Relaxed point defects in ZnCdTe2 (Pna21)

Each is one defect in a periodic cell, named by the atoms that it adds and removes. Nearby atoms may have rearranged, and its site needn't be the most stable one. Unless it was free, the lattice is the bulk crystal's, which may come from another functional.

One interstitial H atom (Cd12HTe24Zn12, charge +1), loosely relaxed in r2SCAN+rVV10:
49
Lattice="-7.6673 0 7.31 0 -8.9036 7.31 7.6673 8.9036 7.31" pbc="T T T"
Te 0.614 0.938 2.616
Zn -0.613 -1.164 3.675
Te -0.53 -0.985 6.306
Te 3.336 5.497 6.326
Te -0.7 -5.659 6.53
Te -4.518 1.245 6.501
Te 3.142 1.25 6.535
Te -0.682 3.282 6.54
Cd 0.674 -3.346 7.222
Cd -3.158 -1.089 7.317
Zn 0.64 1.137 7.33
Zn 4.485 3.365 7.352
Te -3.369 -5.427 9.929
Te 0.557 1.058 9.96
Te -3.297 3.455 9.972
Te 4.388 3.463 9.974
Te 0.861 -2.923 10.086
Te -3.146 -1.192 10.139
Te 0.725 5.663 10.128
Te -6.953 -3.264 10.172
Te 4.593 -1.148 10.166
Te 4.554 7.723 10.162
H 0.214 -4.32 10.783
Cd -4.539 -7.798 10.995
Zn -4.462 -3.296 11.025
Zn 3.379 -3.281 11.034
Zn -0.717 -0.961 11.045
Cd 3.18 1.14 11.013
Cd 7.001 3.329 11.017
Cd -0.666 3.376 11.012
Zn 3.228 5.589 10.966
Cd -4.467 1.125 11.053
Cd -1.023 -6.14 11.157
Te -4.337 -3.41 13.638
Te -0.539 -0.967 13.642
Te 3.31 5.489 13.601
Te -0.513 7.892 13.607
Te 3.142 1.224 13.818
Te -0.683 3.275 13.82
Zn -7.026 -7.782 14.597
Cd 0.717 -3.273 14.626
Zn 0.648 1.166 14.649
Zn 4.446 3.354 14.6
Zn -3.206 -5.546 14.655
Cd -3.156 -1.069 14.668
Cd 4.547 -1.068 14.662
Cd 0.701 5.582 14.665
Te 0.536 1.022 17.271
Zn -0.566 -1.13 18.289

One interstitial H atom (Cd12HTe24Zn12, charge -1), loosely relaxed in r2SCAN+rVV10:
49
Lattice="-7.6673 0 7.31 0 -8.9036 7.31 7.6673 8.9036 7.31" pbc="T T T"
Te 0.539 1.024 2.604
Zn -0.62 -1.107 3.655
Te 3.334 5.48 6.207
Te -0.511 -0.971 6.29
Te -0.672 -5.613 6.412
Te -4.51 1.234 6.407
Te -0.675 3.263 6.436
Te 3.16 1.252 6.475
Cd 0.702 -3.315 7.286
Cd -3.153 -1.09 7.28
Zn 0.656 1.159 7.336
Zn 4.523 3.38 7.277
Te -3.33 -5.471 9.894
Te -3.353 3.443 9.863
Te 4.416 3.441 9.921
Te 0.46 1.137 9.953
Te 0.834 5.696 9.99
Te 0.624 -3.229 10.1
Te -3.141 -1.183 10.104
Te 4.458 -1.169 10.071
Te 4.554 7.732 10.142
Te -6.969 -3.241 10.164
Cd -4.645 -7.793 10.879
Cd -0.717 -5.575 10.937
Zn -4.446 -3.326 10.924
Zn 3.154 -3.309 10.864
Zn -0.622 -1.053 10.923
Zn 3.276 5.57 10.937
Cd -4.518 1.125 10.967
Cd 3.093 1.151 10.958
Cd -0.759 3.6 11.039
H -1.757 5.406 11.992
Te -0.483 -0.951 13.549
Te -4.334 -3.411 13.56
Te 3.297 5.477 13.577
Te -0.482 7.941 13.623
Te 3.175 1.206 13.779
Te -0.616 3.214 13.838
Cd 0.721 -3.307 14.507
Zn -6.996 -7.696 14.589
Zn -3.188 -5.562 14.559
Cd -3.089 -1.079 14.574
Cd 4.566 -1.121 14.63
Zn 4.488 3.348 14.566
Zn 0.704 1.146 14.747
Cd 0.66 5.595 14.659
Te 0.428 0.802 17.292
Cd -0.575 3.219 18.177
Zn -1.159 -2.169 18.695

One interstitial H atom (Cd24HTe48Zn24, atomic moments summing to 0.5 μB), relaxed in r2SCAN+rVV10:
97
Lattice="-7.6673 -8.9036 -7.31 -7.6673 8.9036 -7.31 15.3346 0 -7.31" pbc="T T T"
Te 0.551 0.922 -19.304
Zn 3.229 -3.324 -18.277
Zn -0.624 -1.171 -18.276
Cd -4.558 1.071 -18.254
Cd 3.149 1.111 -18.249
Te 3.298 -3.422 -15.641
Te -8.213 -1.025 -15.643
Te -0.544 -1.035 -15.641
Te 3.281 5.479 -15.641
Te -4.561 1.199 -15.438
Te 3.105 1.215 -15.434
Te -0.763 3.191 -15.369
Zn 4.433 -5.564 -14.623
Cd 0.683 -3.348 -14.599
Cd -10.827 -1.095 -14.604
Cd -3.163 -1.111 -14.607
Cd 4.508 -1.095 -14.61
Zn -7.063 1.111 -14.629
Zn 0.612 1.087 -14.595
Zn -3.257 3.324 -14.57
Zn 4.44 3.341 -14.624
Cd 0.643 5.532 -14.65
Te 0.504 -7.904 -11.989
Te -3.289 -5.459 -11.982
Te 4.278 -5.504 -11.996
Te 8.678 -2.719 -12.009
Te -7.134 1.026 -11.993
Te 0.537 0.999 -11.963
Te 8.202 1.13 -11.977
Te -10.983 3.448 -11.976
Te 4.351 3.435 -11.984
Te -3.311 3.425 -11.943
Te -6.951 -3.236 -11.778
Te 0.722 -3.246 -11.781
Te -10.781 -1.194 -11.789
Te -3.112 -1.201 -11.79
Te 4.552 -1.217 -11.792
Te 8.398 5.65 -11.786
Te 0.708 5.652 -11.817
Te 4.542 7.685 -11.785
H 7.823 -4.374 -11.356
Zn -4.445 -3.321 -10.98
Zn 3.218 -3.34 -10.952
Zn -8.285 -1.105 -10.972
Zn -0.615 -1.137 -10.952
Zn 7.019 -0.976 -10.954
Cd 10.827 1.118 -10.959
Cd -8.355 3.347 -10.952
Cd -0.675 3.342 -10.958
Zn 3.197 5.567 -10.964
Zn -0.63 7.76 -10.969
Cd 6.823 -5.836 -10.867
Cd -0.674 -5.558 -10.949
Cd -8.334 -5.549 -10.923
Zn 11.014 -3.257 -10.946
Cd -4.526 1.093 -10.934
Cd 3.156 1.099 -10.95
Cd 6.957 3.408 -10.93
Zn -4.455 5.566 -10.941
Te -4.327 -3.427 -8.354
Te -8.221 -0.976 -8.351
Te 3.3 -3.439 -8.319
Te -0.531 -1.015 -8.319
Te 7.123 -1.009 -8.331
Te -4.381 5.478 -8.308
Te 3.284 5.467 -8.326
Te -4.549 -7.683 -8.125
Te -8.382 -5.654 -8.091
Te -0.713 -5.66 -8.131
Te -4.552 1.217 -8.117
Te 3.125 1.212 -8.135
Te 10.785 1.21 -8.141
Te -0.714 3.244 -8.137
Te -8.393 3.254 -8.138
Te 6.946 3.251 -8.121
Cd -6.973 -3.319 -7.428
Zn -7.05 -7.794 -7.305
Zn -3.207 -5.565 -7.298
Cd 0.678 -3.343 -7.29
Cd -3.155 -1.094 -7.291
Cd 4.503 -1.103 -7.288
Cd 12.177 -1.101 -7.293
Zn -7.051 1.135 -7.299
Zn 0.623 1.125 -7.314
Zn 8.287 1.131 -7.312
Zn -3.209 3.345 -7.305
Zn 4.449 3.337 -7.302
Cd -7.002 5.564 -7.288
Cd 0.669 5.558 -7.288
Te 0.578 1.057 -4.674
Te -3.275 3.445 -4.666
Te 0.722 -3.247 -4.47
Te 4.537 -1.217 -4.47
Te -3.018 -1.138 -4.477
Zn -0.544 -1.087 -3.658
Cd 3.183 1.117 -3.631
Te -0.538 -1.012 -1.024
